Relaxed point defects in BiCoS (P213)

Each is one defect in a periodic cell, named by the atoms that it adds and removes. Nearby atoms may have rearranged, and its site needn't be the most stable one. Unless it was free, the lattice is the bulk crystal's, which may come from another functional.

One Bi vacancy (Bi23Co24S24, net moment 1.5 μB), relaxed in r2SCAN+rVV10:
71
Lattice="-5.93 -5.93 5.93 -5.93 5.93 5.93 5.93 0 -23.7202" pbc="T T T"
Co 2.811 -0.152 -20.599
Bi 0.823 -2.165 -18.571
S 2.244 0.73 -18.513
Co 0.16 0.175 -17.634
S -0.689 -3.701 -17.057
S 0.74 -0.733 -15.576
Bi 2.18 2.143 -15.618
Co -0.242 -2.735 -15.029
Co -0.145 3.135 -15.007
Co 2.809 -0.237 -14.65
S -2.205 3.729 -14.167
S -2.306 -2.197 -14.065
Bi -0.776 -5.107 -14.024
Bi -0.804 0.804 -14.019
Bi 0.804 -2.184 -12.704
S 2.229 0.712 -12.577
S -3.706 0.743 -12.541
Co -2.739 2.772 -12.109
Co -2.808 -3.127 -12.01
Co 0.176 0.141 -11.695
Co -5.766 0.17 -11.696
S -0.726 -3.693 -11.137
S -0.736 2.204 -11.125
Bi -2.177 5.08 -11.063
Bi -2.169 -0.785 -11.041
S -5.192 -0.691 -9.637
S 0.723 -0.735 -9.617
Co -0.153 -2.82 -9.061
Co -0.219 3.134 -9.05
Co -3.165 -0.258 -8.668
S -2.212 -2.313 -8.138
Bi -0.853 0.799 -8.109
S -2.197 3.73 -8.13
Bi -5.129 -2.166 -6.733
S -3.72 0.735 -6.663
Co -2.788 2.802 -6.156
Co -2.803 -3.158 -6.075
Co -5.787 0.157 -5.75
Co 0.159 0.17 -5.781
S -0.724 2.229 -5.209
Bi -2.168 -0.806 -5.141
Bi -3.755 2.169 -3.776
Bi -3.783 -3.771 -3.749
S -5.2 -0.732 -3.699
Co -3.129 -0.162 -2.811
S -2.24 -2.231 -2.244
Bi -6.714 0.785 -2.166
Bi -0.798 0.808 -2.167
S -2.231 3.695 -2.237
Bi -5.131 -2.161 -0.789
Bi -5.126 3.766 -0.801
S -3.691 0.74 -0.735
Co -2.804 -3.127 -0.174
Co -2.791 2.807 -0.162
Co -5.766 0.167 0.169
S -6.66 2.232 0.734
Bi -8.092 -0.795 0.802
Bi -2.165 -0.789 0.788
Bi -3.761 -3.75 2.165
S -5.196 -0.726 2.239
Bi -3.762 2.177 2.174
S -5.209 5.209 2.236
Co -6.089 -2.79 2.802
Co -6.099 3.135 2.796
Co -9.064 -0.17 3.132
Bi -6.731 0.8 3.762
Bi -5.135 3.766 5.135
S -9.627 0.731 5.199
Bi -8.093 -0.797 6.742
S -6.66 2.239 6.655
Co -9.083 -0.14 9.074
